Relaxed structures from a DFT study of interstitial H in amorphous In-Ga oxide (In:Ga = 3:1)

They can include metastable forms and reference structures, such as a clean host or a free molecule. Learned potentials proposed many of the starting structures, and made any amorphous part.

A periodic cell (Ga18HIn54O108, charge +1), relaxed in HSE06:
181
Lattice="13.272 0 0 0 13.272 0 0 0 13.272" pbc="T T T"
O 7.876 12.664 0.044
O 5.859 2.398 0.114
O 5.151 12.916 0.199
O 11.433 2.526 0.256
O 8.672 4.611 0.254
O 3.804 5.196 0.29
O 1.216 6.728 0.329
O 3.257 2.297 0.399
O 8.831 9.714 0.401
O 5.955 7.31 0.686
O 3.565 10.381 0.706
In 12.114 0.473 0.836
Ga 7.496 6.141 1.012
In 9.395 11.614 1.031
O 11.396 5.455 1.119
In 6.908 0.819 1.186
In 12.895 3.774 1.22
In 12.654 7.228 1.268
Ga 12.48 10.443 1.267
In 9.659 2.877 1.401
In 4.763 3.704 1.417
O 6.112 10.537 1.464
O 1.676 4.071 1.614
O 0.249 1.702 1.746
In 4.927 8.799 1.739
Ga 9.231 8.652 1.836
O 0.297 9.082 1.761
O 13.084 12.089 1.781
O 6.486 4.783 1.89
In 4.263 12.028 1.906
In 2.389 5.998 2.035
In 2.218 1.899 2.218
O 10.814 7.773 2.155
O 10.835 10.491 2.155
O 10.678 1.22 2.492
O 8.39 6.96 2.513
O 7.94 2.07 2.589
Ga 10.243 6.008 2.622
O 3.181 7.938 2.565
O 8.507 12.332 2.782
O 2.749 13.172 2.784
O 9.398 4.381 2.888
O 5.793 13.261 2.862
O 3.994 2.7 3.079
O 12.161 3.797 3.121
O 0.549 6.627 3.107
O 8.306 9.435 3.297
In 7.001 11.114 3.432
In 7.498 3.983 3.529
O 3.897 5.366 3.465
In 0.886 12.462 3.561
O 5.796 8.183 3.69
In 1.382 8.658 3.654
O 4.864 10.822 3.796
In 9.055 0.691 3.884
In 12.118 1.918 3.908
H 4.867 9.869 3.998
O 1.961 10.672 3.999
Ga 7.615 7.906 4.164
In 11.125 10.438 4.17
In 5.207 1.384 4.319
O 0.721 1.198 4.437
In 12.96 5.121 4.396
O 10.89 6.112 4.429
Ga 3.617 3.951 4.673
In 4.349 7.022 4.668
O 6.041 3.316 4.817
O 12.501 11.918 4.807
O 1.649 4.293 4.903
O 12.935 9.187 4.989
O 7.875 6.143 5.121
O 10.672 0.984 5.19
O 7.5 1.024 5.264
O 10.178 9.023 5.295
In 3.417 11.543 5.285
O 2.491 7.665 5.415
Ga 9.579 5.384 5.546
O 9.839 11.668 5.451
O 3.444 2.312 5.58
O 9.121 3.623 5.633
O 7.143 11.065 5.695
O 4.708 13.143 5.746
O 12.341 3.288 5.852
In 11.574 7.72 5.976
O 7.731 8.598 5.982
In 1.147 2.527 6.074
O 3.913 5.16 6.2
O 13.071 6.246 6.199
Ga 8.923 10.142 6.19
Ga 0.24 10.533 6.21
Ga 11.295 12.619 6.178
O 1.568 11.893 6.278
O 4.13 10.028 6.44
In 1.895 5.79 6.482
O 5.383 7.437 6.513
In 7.314 2.934 6.569
In 6.704 12.926 6.551
In 10.524 2.348 6.837
Ga 7.011 6.571 6.794
In 6.058 9.466 6.871
O 10.376 6.069 7.082
O 12.1 11.191 7.252
In 3.984 1.429 7.44
O 6.585 4.78 7.403
In 2.921 8.683 7.377
O 11.497 0.584 7.558
O 6.06 1.566 7.596
O 1.028 9.529 7.625
O 1.05 4.153 7.686
In 12.323 4.904 7.716
O 1.795 1.448 7.781
Ga 4.767 4.728 7.827
O 11.385 8.461 8.007
O 9.301 10.324 8.039
O 8.709 2.284 8.073
In 1.645 12.658 8.129
O 1.955 6.956 8.183
O 7.746 7.18 8.359
O 3.675 12.801 8.439
O 3.873 3.269 8.462
O 11.136 3.466 8.485
O 7.095 12.546 8.521
Ga 11.167 10.301 8.589
O 5.941 10.172 8.817
In 9.815 7.169 8.889
In 0.157 8.093 8.912
In 1.941 3.204 9.325
O 4.845 5.858 9.28
O 12.383 6.279 9.312
O 3.708 8.619 9.343
In 7.228 1.321 9.447
In 11.739 0.358 9.557
In 5.229 12.068 9.554
In 9.54 3.661 9.739
In 8.615 11.509 9.655
O 10.808 11.724 9.831
O 0.445 12.546 9.753
In 6.837 6.077 9.987
In 3.042 6.708 10.018
O 0.085 2.027 10.134
O 12.41 9.608 10.119
O 8.947 5.693 10.22
Ga 5.238 9.132 10.184
O 7.64 3.148 10.42
O 8.438 0.057 10.609
O 5.554 0.588 10.582
O 9.858 8.507 10.645
O 2.007 4.931 10.668
O 10.551 1.577 10.799
O 1.105 7.559 10.779
O 6.399 7.952 10.972
O 2.716 2.27 11.105
In 1.339 0.694 11.218
O 11.099 4.55 11.164
In 13.219 5.814 11.195
O 7.575 10.569 11.212
O 4.786 10.709 11.285
In 13.088 11.236 11.345
Ga 11.447 8.793 11.525
In 12.051 2.794 11.564
O 6.215 5.292 11.904
O 3.739 7.531 11.93
In 8.16 8.703 11.888
O 1.635 10.265 11.926
O 2.929 12.844 11.857
Ga 9.346 0.595 12.071
In 4.359 1.161 12.19
O 13.051 13.158 12.25
O 11.869 7.182 12.32
Ga 3.219 11.116 12.312
In 7.304 3.515 12.39
O 0.242 4.102 12.46
In 10.131 5.785 12.492
In 2.341 3.912 12.588
In 1.896 8.339 12.565
Ga 4.98 6.416 12.675
O 11.986 10.108 12.756
In 6.404 11.352 12.75
O 8.577 1.917 13.111
O 8.674 7.13 13.123
O 10.508 12.864 13.121

A periodic cell (Ga18HIn54O108, charge +1), relaxed in r2SCAN:
181
Lattice="13.272 0 0 0 13.272 0 0 0 13.272" pbc="T T T"
O 5.817 2.458 0.102
O 7.838 12.679 0.134
O 11.428 2.529 0.257
O 8.712 4.605 0.264
O 3.805 5.235 0.293
O 8.927 9.692 0.345
O 5.122 12.943 0.254
O 3.228 2.298 0.419
O 1.277 6.817 0.351
O 3.475 10.376 0.739
In 12.11 0.503 0.832
O 5.936 7.369 0.764
Ga 7.478 6.209 1.044
In 9.357 11.617 0.997
O 11.4 5.433 1.102
In 6.847 0.899 1.159
In 12.915 3.776 1.241
In 12.69 7.178 1.212
Ga 12.429 10.544 1.257
In 9.648 2.928 1.408
O 6.245 10.476 1.377
In 4.756 3.766 1.474
H 1.306 9.632 1.516
O 1.692 4.087 1.684
O 0.432 9.25 1.739
O 0.225 1.722 1.807
Ga 9.321 8.665 1.807
O 13.094 12.139 1.788
O 6.525 4.81 1.897
In 2.439 6.013 2.043
In 4.952 8.909 1.994
In 4.221 12.033 1.951
O 10.928 7.794 2.124
O 10.806 10.458 2.08
In 2.217 1.884 2.262
O 10.632 1.231 2.472
O 8.496 6.981 2.51
O 7.902 2.114 2.597
Ga 10.282 6.012 2.599
O 3.206 7.907 2.682
O 9.416 4.4 2.941
O 2.726 13.174 2.889
O 5.938 13.208 2.88
O 8.79 12.117 3.04
O 4.052 2.626 3.079
O 12.123 3.82 3.129
O 0.552 6.666 3.091
O 8.406 9.451 3.316
O 3.967 5.292 3.441
In 6.919 11.102 3.411
O 4.814 10.711 3.537
In 7.492 4.057 3.592
O 5.945 8.001 3.716
In 0.821 12.416 3.693
O 1.947 10.606 3.83
In 9.001 0.762 3.875
In 12.089 1.921 3.898
In 1.469 8.551 3.874
In 10.462 10.859 4.053
Ga 7.73 7.889 4.189
In 5.258 1.329 4.337
In 12.994 5.12 4.392
O 10.907 6.166 4.412
O 0.656 1.161 4.49
Ga 3.691 3.891 4.681
In 4.454 6.943 4.703
O 12.263 11.867 4.744
O 6.002 3.338 4.848
O 1.684 4.265 4.891
O 7.913 6.098 5.112
In 3.496 11.411 5.064
O 10.641 0.996 5.183
O 13.127 9.044 5.15
O 7.442 1.031 5.26
O 10.258 9.253 5.343
Ga 9.626 5.35 5.516
O 2.598 7.606 5.49
O 3.437 2.255 5.572
O 9.114 3.597 5.623
O 7.112 10.973 5.706
O 4.73 13.057 5.727
O 9.636 11.833 5.805
O 12.329 3.329 5.853
In 11.576 7.775 5.893
In 1.148 2.497 6.082
O 7.817 8.519 6.056
O 1.52 11.863 6.073
O 3.964 5.129 6.191
O 13.106 6.255 6.179
Ga 0.188 10.491 6.228
Ga 11.283 12.635 6.234
Ga 8.923 10.109 6.367
In 1.928 5.747 6.488
O 4.108 10.061 6.469
In 7.305 2.912 6.593
O 5.438 7.394 6.581
In 6.745 12.861 6.555
In 10.524 2.357 6.831
Ga 7.108 6.58 6.829
In 6.033 9.433 6.835
O 10.403 6.069 7.044
O 12.143 11.249 7.315
In 3.969 1.336 7.418
O 6.639 4.769 7.434
In 2.918 8.706 7.409
O 11.583 0.646 7.543
O 6.054 1.51 7.603
O 1.055 4.131 7.683
In 12.316 4.908 7.662
O 1.785 1.363 7.771
Ga 4.813 4.688 7.823
O 1.092 9.692 7.752
O 11.438 8.495 7.949
In 1.633 12.5 8.012
O 8.714 2.241 8.09
O 1.916 6.959 8.171
O 9.33 10.249 8.196
O 3.896 3.222 8.422
O 7.86 7.097 8.422
O 11.146 3.469 8.491
O 7.12 12.507 8.546
O 3.643 12.738 8.466
Ga 11.208 10.306 8.629
O 5.939 10.108 8.821
In 9.954 7.096 8.936
In 0.152 8.112 8.874
In 1.965 3.158 9.293
O 4.867 5.81 9.285
O 12.268 6.319 9.273
O 3.679 8.592 9.367
In 11.805 0.422 9.544
In 7.193 1.301 9.464
In 5.228 12.004 9.545
In 8.655 11.53 9.716
O 0.488 12.535 9.712
In 9.554 3.585 9.766
O 10.89 11.772 9.889
In 6.877 6.027 10.006
In 3.048 6.641 9.977
O 0.101 2.031 10.104
O 12.385 9.589 10.13
Ga 5.218 9.087 10.202
O 9.011 5.633 10.335
O 7.591 3.168 10.406
O 5.557 0.517 10.621
O 1.981 4.896 10.632
O 8.437 0.079 10.655
O 1.077 7.503 10.726
O 9.869 8.458 10.677
O 10.536 1.654 10.782
O 6.394 7.918 10.985
In 1.38 0.659 11.145
O 2.752 2.258 11.085
In 13.17 5.766 11.137
O 11.232 4.575 11.167
O 7.57 10.588 11.229
O 4.757 10.675 11.303
In 13.009 11.285 11.297
In 12.115 2.778 11.591
Ga 11.441 8.788 11.561
O 6.23 5.329 11.948
O 3.767 7.515 11.86
In 8.139 8.701 11.89
O 1.585 10.288 11.902
O 2.921 12.841 11.915
Ga 9.383 0.657 12.071
In 4.345 1.168 12.205
O 13.008 13.241 12.188
O 11.895 7.181 12.339
Ga 3.187 11.104 12.334
In 7.302 3.554 12.399
In 10.104 5.783 12.431
In 1.936 8.334 12.422
O 0.29 4.1 12.499
In 2.377 3.909 12.576
Ga 5.012 6.488 12.714
In 6.365 11.373 12.745
O 12.005 10.119 12.766
O 8.552 1.928 13.118
O 8.663 7.129 13.135
O 10.507 12.869 13.1

A periodic cell (Ga18HIn54O108, charge +1), relaxed in HSE06:
181
Lattice="13.272 0 0 0 13.272 0 0 0 13.272" pbc="T T T"
O 5.831 2.454 0.092
O 11.443 2.519 0.25
O 8.745 4.574 0.248
O 7.826 12.656 0.153
O 5.122 12.939 0.236
O 3.804 5.221 0.294
O 3.247 2.31 0.389
O 1.284 6.866 0.378
O 8.942 9.672 0.361
O 3.514 10.419 0.746
In 12.118 0.5 0.836
O 5.906 7.367 0.774
Ga 7.459 6.237 1.05
In 9.348 11.606 1.002
In 6.853 0.895 1.142
O 11.422 5.43 1.116
In 12.921 3.765 1.236
In 12.693 7.173 1.225
Ga 12.41 10.543 1.265
In 9.659 2.906 1.389
In 4.762 3.753 1.445
O 6.261 10.46 1.393
H 1.267 9.591 1.516
O 1.693 4.107 1.643
O 0.257 1.723 1.757
Ga 9.331 8.681 1.848
O 0.395 9.25 1.777
O 13.057 12.136 1.815
O 6.53 4.801 1.869
In 2.437 6.027 2.047
In 4.946 8.923 2.013
In 4.225 12.064 1.956
O 10.923 7.779 2.112
O 10.79 10.448 2.098
In 2.233 1.883 2.207
O 10.652 1.248 2.486
O 8.493 6.984 2.5
O 7.928 2.09 2.576
Ga 10.278 6.005 2.595
O 3.192 7.93 2.681
O 2.697 13.185 2.845
O 9.421 4.386 2.921
O 5.914 13.251 2.86
O 8.784 12.115 3.04
O 4.033 2.655 3.059
O 12.174 3.806 3.136
O 0.562 6.669 3.1
O 8.392 9.446 3.334
In 6.92 11.109 3.418
In 7.508 4.018 3.539
O 3.937 5.321 3.46
O 4.816 10.749 3.536
O 5.928 8 3.723
In 0.815 12.422 3.69
In 9.008 0.75 3.872
In 12.072 1.931 3.929
In 1.472 8.56 3.893
O 1.938 10.625 3.876
In 10.492 10.857 4.07
Ga 7.712 7.899 4.207
In 5.246 1.351 4.328
In 12.991 5.135 4.387
O 10.908 6.159 4.408
O 0.622 1.148 4.507
Ga 3.643 3.909 4.67
In 4.443 6.95 4.717
O 12.264 11.88 4.749
O 6.049 3.322 4.808
O 1.667 4.262 4.907
O 7.932 6.137 5.13
In 3.502 11.406 5.085
O 10.625 0.999 5.195
O 13.136 9.043 5.175
O 7.455 1.021 5.255
O 10.267 9.246 5.344
Ga 9.627 5.365 5.523
O 2.593 7.601 5.499
O 3.459 2.267 5.555
O 9.13 3.614 5.639
O 7.091 11.002 5.7
O 4.723 13.07 5.708
O 9.649 11.817 5.795
O 12.325 3.314 5.864
In 11.58 7.779 5.911
In 1.126 2.502 6.078
O 7.804 8.564 6.061
O 1.533 11.843 6.134
O 3.945 5.126 6.196
O 13.1 6.242 6.178
Ga 11.286 12.629 6.242
Ga 0.207 10.477 6.269
Ga 8.928 10.113 6.364
In 1.918 5.744 6.5
O 4.101 10.03 6.456
In 6.726 12.878 6.549
In 7.316 2.909 6.566
O 5.448 7.402 6.568
In 10.516 2.351 6.843
Ga 7.092 6.562 6.829
In 6.031 9.446 6.829
O 10.415 6.087 7.044
O 12.137 11.233 7.317
In 3.979 1.366 7.405
O 6.624 4.753 7.389
In 2.915 8.696 7.421
O 11.555 0.633 7.56
O 6.058 1.526 7.588
O 1.044 4.127 7.692
In 12.313 4.902 7.66
O 1.791 1.392 7.754
Ga 4.814 4.682 7.816
O 1.082 9.634 7.766
O 11.427 8.488 7.973
In 1.649 12.561 8.027
O 8.703 2.254 8.084
O 1.931 6.945 8.177
O 9.322 10.262 8.195
O 3.886 3.228 8.422
O 7.854 7.082 8.41
O 3.658 12.771 8.446
O 11.123 3.487 8.481
O 7.114 12.524 8.537
Ga 11.199 10.304 8.636
O 5.916 10.14 8.805
In 9.937 7.097 8.929
In 0.146 8.092 8.884
In 1.965 3.159 9.297
O 4.887 5.799 9.279
O 12.288 6.302 9.268
O 3.701 8.57 9.362
In 7.202 1.305 9.455
In 5.225 12.033 9.539
In 11.798 0.394 9.553
In 8.642 11.537 9.713
O 0.497 12.533 9.716
In 9.541 3.6 9.751
O 10.871 11.765 9.879
In 6.876 6.067 10.023
In 3.067 6.623 9.965
O 0.083 2.01 10.125
O 12.394 9.587 10.142
Ga 5.228 9.11 10.188
O 9.002 5.634 10.307
O 7.621 3.139 10.428
O 5.55 0.544 10.597
O 1.994 4.891 10.634
O 8.434 0.077 10.653
O 1.077 7.482 10.723
O 9.879 8.444 10.686
O 10.552 1.63 10.786
O 6.414 7.953 10.967
O 2.724 2.251 11.085
In 13.161 5.763 11.132
In 1.36 0.659 11.171
O 11.213 4.578 11.166
O 7.586 10.593 11.248
O 4.769 10.692 11.294
In 13.064 11.252 11.304
In 12.096 2.792 11.58
Ga 11.45 8.782 11.566
O 3.767 7.479 11.848
O 6.233 5.33 11.944
In 8.158 8.71 11.893
O 1.625 10.266 11.915
O 2.921 12.843 11.893
Ga 9.391 0.653 12.063
In 4.346 1.162 12.185
O 13.034 13.176 12.217
O 11.894 7.17 12.34
Ga 3.209 11.117 12.341
In 7.316 3.557 12.402
In 10.103 5.781 12.437
In 1.952 8.31 12.391
O 0.28 4.11 12.483
In 2.364 3.914 12.573
Ga 5.004 6.467 12.726
O 12.028 10.109 12.77
In 6.364 11.355 12.764
O 8.552 1.909 13.116
O 8.621 7.092 13.091
O 10.494 12.878 13.133

A periodic cell (Ga18HIn54O108, charge -1), relaxed in r2SCAN:
181
Lattice="13.272 0 0 0 13.272 0 0 0 13.272" pbc="T T T"
O 5.86 2.369 0.138
O 5.227 12.894 0.199
O 11.425 2.578 0.296
O 8.672 4.615 0.27
O 3.805 5.194 0.314
O 1.203 6.819 0.329
O 3.248 2.262 0.433
O 8.681 9.714 0.417
O 3.494 10.305 0.601
O 5.942 7.325 0.783
In 12.105 0.507 0.859
In 9.51 11.543 0.939
Ga 7.452 6.12 1.031
Ga 12.739 10.507 0.995
O 11.388 5.49 1.138
In 6.966 0.752 1.206
In 12.894 3.84 1.252
In 12.619 7.282 1.29
O 6.14 10.506 1.344
In 9.655 2.874 1.425
In 4.76 3.685 1.445
O 1.685 4.075 1.657
O 13.201 12.178 1.699
O 0.206 1.758 1.819
Ga 9.126 8.555 1.758
In 4.243 11.986 1.847
O 6.499 4.727 1.914
In 4.926 8.883 1.947
O 0.2 9.09 1.907
In 2.398 6.017 2.009
O 11.032 10.619 2.03
O 10.764 7.815 2.2
In 2.191 1.903 2.27
O 10.681 1.154 2.468
O 8.383 6.883 2.549
O 7.988 2.032 2.608
Ga 10.234 6.016 2.642
O 3.186 7.907 2.646
O 8.436 12.301 2.645
O 2.786 13.183 2.805
O 5.795 0.017 2.852
O 9.423 4.368 2.926
O 3.97 2.699 3.111
O 12.113 3.813 3.146
O 0.539 6.593 3.122
O 8.305 9.399 3.273
In 6.918 11.056 3.352
O 3.9 5.343 3.479
O 4.794 10.723 3.516
In 0.917 12.449 3.536
In 7.521 3.931 3.559
O 5.889 8.017 3.717
In 1.376 8.612 3.67
In 9.091 0.542 3.878
In 12.154 1.897 3.852
O 1.922 10.622 3.945
In 11.216 10.369 4.014
Ga 7.675 7.867 4.199
In 5.148 1.347 4.311
O 0.762 1.204 4.435
In 12.973 5.103 4.431
O 10.901 6.123 4.453
Ga 3.62 3.941 4.694
In 4.373 7.007 4.686
O 6.031 3.274 4.83
O 12.544 11.882 4.773
O 1.663 4.278 4.935
O 12.974 9.15 5.02
In 3.531 11.403 5.081
O 10.727 0.981 5.151
O 7.902 6.108 5.174
O 10.229 9.053 5.24
O 7.599 1.008 5.298
O 9.87 11.699 5.32
O 2.517 7.658 5.47
O 3.441 2.289 5.603
O 9.131 3.604 5.632
Ga 9.604 5.364 5.565
O 7.172 11.043 5.641
O 4.713 13.085 5.739
O 12.355 3.313 5.877
In 11.591 7.724 5.976
O 7.825 8.58 6.02
In 1.155 2.499 6.102
Ga 8.975 10.177 6.111
Ga 11.33 12.602 6.115
O 3.934 5.141 6.235
O 13.1 6.251 6.232
Ga 0.305 10.547 6.154
O 1.665 11.873 6.186
In 1.919 5.793 6.523
O 4.17 10.068 6.49
In 6.713 12.9 6.515
In 7.317 2.901 6.568
O 5.421 7.417 6.562
In 10.528 2.347 6.804
Ga 7.038 6.53 6.846
In 6.1 9.454 6.814
O 10.416 6.03 7.105
O 12.179 11.23 7.231
In 3.958 1.352 7.448
O 6.587 4.737 7.437
In 2.963 8.693 7.397
O 11.498 0.58 7.51
O 6.041 1.54 7.58
O 1.077 4.146 7.711
In 12.344 4.893 7.746
O 1.085 9.611 7.663
O 1.777 1.368 7.791
Ga 4.77 4.691 7.872
O 11.423 8.483 7.977
O 9.412 10.449 7.964
O 8.719 2.28 8.09
In 1.641 12.516 8.097
O 1.958 6.975 8.235
O 7.822 7.065 8.416
O 3.881 3.215 8.479
O 11.163 3.426 8.493
O 7.119 12.553 8.496
O 3.657 12.768 8.523
Ga 11.247 10.331 8.566
O 6.059 10.144 8.782
In 9.919 7.074 8.941
In 0.175 8.134 8.933
In 1.955 3.186 9.349
O 4.851 5.806 9.344
O 12.343 6.316 9.337
O 3.801 8.6 9.336
In 7.204 1.349 9.432
In 11.813 0.509 9.505
In 5.285 12.044 9.536
In 8.67 11.54 9.604
In 9.592 3.57 9.815
O 0.446 12.519 9.761
O 10.92 11.807 9.862
In 6.869 5.989 10.04
O 0.135 2.059 10.089
In 3.054 6.745 10.096
O 12.377 9.629 10.116
Ga 5.337 9.129 10.155
O 7.58 3.214 10.403
O 9.009 5.634 10.356
O 8.493 0.104 10.533
O 5.575 0.583 10.588
O 9.843 8.437 10.6
O 2.007 4.936 10.685
O 10.535 1.684 10.768
O 1.11 7.633 10.818
O 6.422 7.912 10.992
O 2.754 2.229 11.119
In 1.399 0.612 11.156
O 11.231 4.556 11.201
H 2.532 9.942 11.169
O 7.707 10.563 11.155
In 13.234 5.851 11.253
O 4.958 10.722 11.254
In 12.617 11.421 11.394
Ga 11.395 8.809 11.524
In 12.133 2.744 11.622
In 8.181 8.68 11.881
O 2.941 12.756 11.904
O 6.234 5.335 12.012
O 3.696 7.558 11.992
O 12.928 0.184 12.145
Ga 9.309 0.576 12.07
In 4.378 1.113 12.226
Ga 3.223 10.974 12.162
O 11.856 7.216 12.341
In 7.287 3.51 12.415
O 0.289 4.094 12.505
In 10.124 5.772 12.473
In 2.373 3.886 12.6
In 1.834 8.566 12.626
Ga 4.964 6.488 12.743
O 11.419 10.213 12.718
In 6.492 11.319 12.71
O 0.732 10.41 12.753
O 10.564 12.886 13.03
O 8.586 1.932 13.096
O 8.709 7.16 13.218
O 7.971 12.673 13.216

A periodic cell (Ga18HIn54O108, charge -1), relaxed in HSE06:
181
Lattice="13.272 0 0 0 13.272 0 0 0 13.272" pbc="T T T"
O 5.861 2.377 0.116
O 5.223 12.903 0.187
O 11.438 2.566 0.284
O 8.659 4.62 0.26
O 3.796 5.183 0.314
O 3.253 2.274 0.405
O 1.204 6.865 0.356
O 8.741 9.708 0.414
O 3.555 10.385 0.657
O 5.92 7.307 0.791
In 12.116 0.492 0.857
Ga 7.44 6.112 1.038
Ga 12.75 10.51 1.008
In 9.493 11.551 0.982
O 11.397 5.486 1.138
In 6.955 0.774 1.193
In 12.883 3.84 1.237
In 12.622 7.286 1.31
O 6.192 10.484 1.349
In 9.668 2.843 1.407
In 4.758 3.675 1.413
O 1.667 4.102 1.599
O 13.215 12.18 1.715
O 0.21 1.763 1.799
Ga 9.127 8.533 1.754
O 6.49 4.702 1.913
In 4.926 8.909 1.935
In 4.266 12.044 1.875
In 2.389 6.036 2.012
O 0.151 9.099 1.964
O 11.038 10.648 2.052
In 2.184 1.92 2.211
O 10.755 7.786 2.179
O 10.705 1.152 2.473
O 8.378 6.864 2.543
O 8.031 1.992 2.588
Ga 10.226 5.996 2.638
O 3.186 7.937 2.642
O 8.421 12.285 2.689
O 5.748 0.133 2.816
O 2.782 13.234 2.803
O 9.421 4.339 2.897
O 3.905 2.771 3.09
O 12.152 3.81 3.147
O 0.548 6.6 3.126
O 8.32 9.368 3.271
In 6.946 11 3.368
In 7.532 3.86 3.515
O 3.856 5.394 3.505
O 4.832 10.787 3.52
In 0.933 12.459 3.545
O 5.884 8.047 3.71
In 1.383 8.639 3.672
In 12.158 1.903 3.85
In 9.124 0.523 3.889
O 1.957 10.65 3.945
In 11.254 10.374 4.024
Ga 7.666 7.863 4.209
In 5.012 1.37 4.283
In 12.959 5.123 4.427
O 10.893 6.114 4.446
O 0.735 1.197 4.461
Ga 3.55 3.98 4.688
In 4.36 7.052 4.675
O 6.08 3.188 4.791
O 12.579 11.871 4.798
O 1.629 4.286 4.95
O 12.995 9.15 5.038
In 3.554 11.387 5.105
O 10.768 0.977 5.153
O 7.914 6.135 5.187
O 10.264 9.069 5.25
O 9.904 11.692 5.32
O 7.763 0.989 5.392
O 2.514 7.665 5.478
O 3.436 2.309 5.589
Ga 9.603 5.375 5.574
O 7.173 11.063 5.645
O 9.149 3.619 5.65
O 4.716 13.098 5.721
O 12.346 3.325 5.894
In 11.594 7.732 5.993
O 7.837 8.624 6.005
In 1.122 2.51 6.106
Ga 8.992 10.19 6.109
Ga 11.348 12.603 6.124
O 3.903 5.133 6.246
O 13.088 6.25 6.231
Ga 0.306 10.539 6.187
O 1.695 11.825 6.238
In 7.337 2.87 6.543
In 1.905 5.802 6.53
O 5.438 7.415 6.525
O 4.186 10.021 6.469
In 6.719 12.921 6.498
In 10.518 2.333 6.81
Ga 7.007 6.481 6.835
In 6.119 9.447 6.823
O 10.414 6.057 7.105
O 12.177 11.223 7.247
In 3.966 1.373 7.437
O 6.563 4.7 7.383
In 2.953 8.696 7.407
O 11.476 0.571 7.533
O 6.043 1.54 7.569
O 1.069 4.144 7.719
In 12.336 4.881 7.732
O 1.067 9.56 7.671
O 1.781 1.386 7.771
Ga 4.763 4.67 7.861
O 11.405 8.473 8
O 9.41 10.457 7.975
O 8.713 2.288 8.098
In 1.66 12.562 8.104
O 1.972 6.969 8.234
O 7.786 7.061 8.388
O 3.869 3.207 8.485
O 11.135 3.443 8.481
O 7.114 12.556 8.487
O 3.674 12.792 8.501
Ga 11.242 10.325 8.576
O 6.029 10.158 8.776
In 9.867 7.088 8.924
In 0.166 8.107 8.93
O 4.862 5.798 9.321
O 12.377 6.285 9.324
O 3.801 8.589 9.336
In 7.214 1.339 9.424
In 1.945 3.181 9.351
In 11.802 0.475 9.522
In 5.284 12.061 9.529
In 8.659 11.542 9.606
In 9.57 3.58 9.795
O 0.462 12.52 9.755
O 10.928 11.783 9.877
In 6.851 6.038 10.049
O 0.114 2.041 10.112
In 3.066 6.723 10.077
O 12.386 9.605 10.125
Ga 5.323 9.153 10.16
O 8.973 5.639 10.311
O 7.6 3.175 10.419
O 8.489 0.092 10.542
O 5.57 0.593 10.573
O 9.839 8.422 10.611
O 2.017 4.925 10.683
O 10.541 1.658 10.768
O 1.108 7.6 10.799
O 6.433 7.949 10.983
O 2.72 2.219 11.121
In 1.374 0.609 11.176
O 11.166 4.553 11.2
In 13.219 5.843 11.231
H 2.593 9.897 11.23
O 7.705 10.577 11.17
O 4.954 10.745 11.253
In 12.671 11.375 11.388
Ga 11.394 8.795 11.528
In 12.097 2.767 11.601
In 8.187 8.7 11.888
O 2.929 12.757 11.889
O 6.22 5.334 11.993
O 3.691 7.521 11.974
Ga 9.309 0.57 12.077
O 12.938 0.1 12.161
In 4.371 1.107 12.203
Ga 3.23 10.991 12.22
O 11.854 7.197 12.331
In 7.29 3.516 12.403
O 0.263 4.111 12.476
In 10.114 5.779 12.488
In 2.35 3.895 12.593
In 1.826 8.536 12.562
O 11.479 10.195 12.721
In 6.486 11.332 12.722
Ga 4.953 6.468 12.751
O 0.78 10.388 12.773
O 8.586 1.938 13.086
O 10.539 12.897 13.081
O 8.687 7.158 13.207
O 7.959 12.675 13.249
